Relaxed surfaces of HfC3Nb2 (P4/nmm)

Miller indices refer to the conventional cell with roughly a = 3.2 Å, c = 13.6 Å. A slab's termination, or an adsorbate's site, needn't be the most stable one. Unless it was free, the lattice is the bulk crystal's, which may come from another functional.

A (001) slab (6 C, 2 Hf and 4 Nb atoms), relaxed in r2SCAN:
12
Lattice="3.2056 0 0 0 3.2056 0 0 0 26.3655" pbc="T T F"
C 2.404 2.404 7.485
Nb 0.801 0.801 7.63
C 0.801 0.801 9.702
Nb 2.404 2.404 9.756
Hf 0.801 0.801 12.016
C 2.404 2.404 12.008
Hf 2.404 2.404 14.35
C 0.801 0.801 14.358
Nb 0.801 0.801 16.61
C 2.404 2.404 16.664
Nb 2.404 2.404 18.736
C 0.801 0.801 18.881

A (110) slab (30 C, 10 Hf and 20 Nb atoms), relaxed in r2SCAN:
60
Lattice="4.5333 0 0 0 13.5924 0 0 0 24.0667" pbc="T T F"
C 0 1.192 7.409
C 2.267 12.4 7.409
Hf 2.267 1.174 7.498
C 2.267 3.467 7.514
C 0 5.675 7.52
C 2.267 7.918 7.52
C 0 10.126 7.514
Hf 0 12.419 7.498
Nb 0 3.458 7.671
Nb 2.267 5.682 7.697
Nb 0 7.911 7.697
Nb 2.267 10.134 7.671
C 2.267 1.167 9.702
C 0 12.425 9.702
Hf 0 1.136 9.767
C 0 3.433 9.751
Nb 2.267 3.416 9.812
Nb 0 5.685 9.814
C 2.267 5.667 9.785
C 0 7.926 9.785
Nb 2.267 7.907 9.814
Nb 0 10.176 9.812
C 2.267 10.159 9.751
Hf 2.267 12.457 9.767
Hf 2.267 1.141 12.033
C 0 1.159 12.033
Nb 0 3.428 12.033
C 2.267 3.438 12.033
C 0 5.67 12.033
Nb 2.267 5.677 12.033
Nb 0 7.916 12.033
C 2.267 7.922 12.033
C 0 10.155 12.033
Nb 2.267 10.165 12.033
C 2.267 12.433 12.033
Hf 0 12.451 12.033
Hf 0 1.136 14.299
C 0 3.433 14.316
Nb 2.267 3.416 14.255
Nb 0 5.685 14.253
C 2.267 5.667 14.282
C 0 7.926 14.282
Nb 2.267 7.907 14.253
Nb 0 10.176 14.255
C 2.267 10.159 14.316
Hf 2.267 12.457 14.299
C 2.267 1.167 14.365
C 0 12.425 14.365
Nb 0 3.458 16.396
Nb 2.267 5.682 16.37
Nb 0 7.911 16.37
Nb 2.267 10.134 16.396
C 0 5.675 16.547
C 2.267 7.918 16.547
Hf 2.267 1.174 16.569
C 2.267 3.467 16.552
C 0 10.126 16.552
Hf 0 12.419 16.569
C 0 1.192 16.658
C 2.267 12.4 16.658
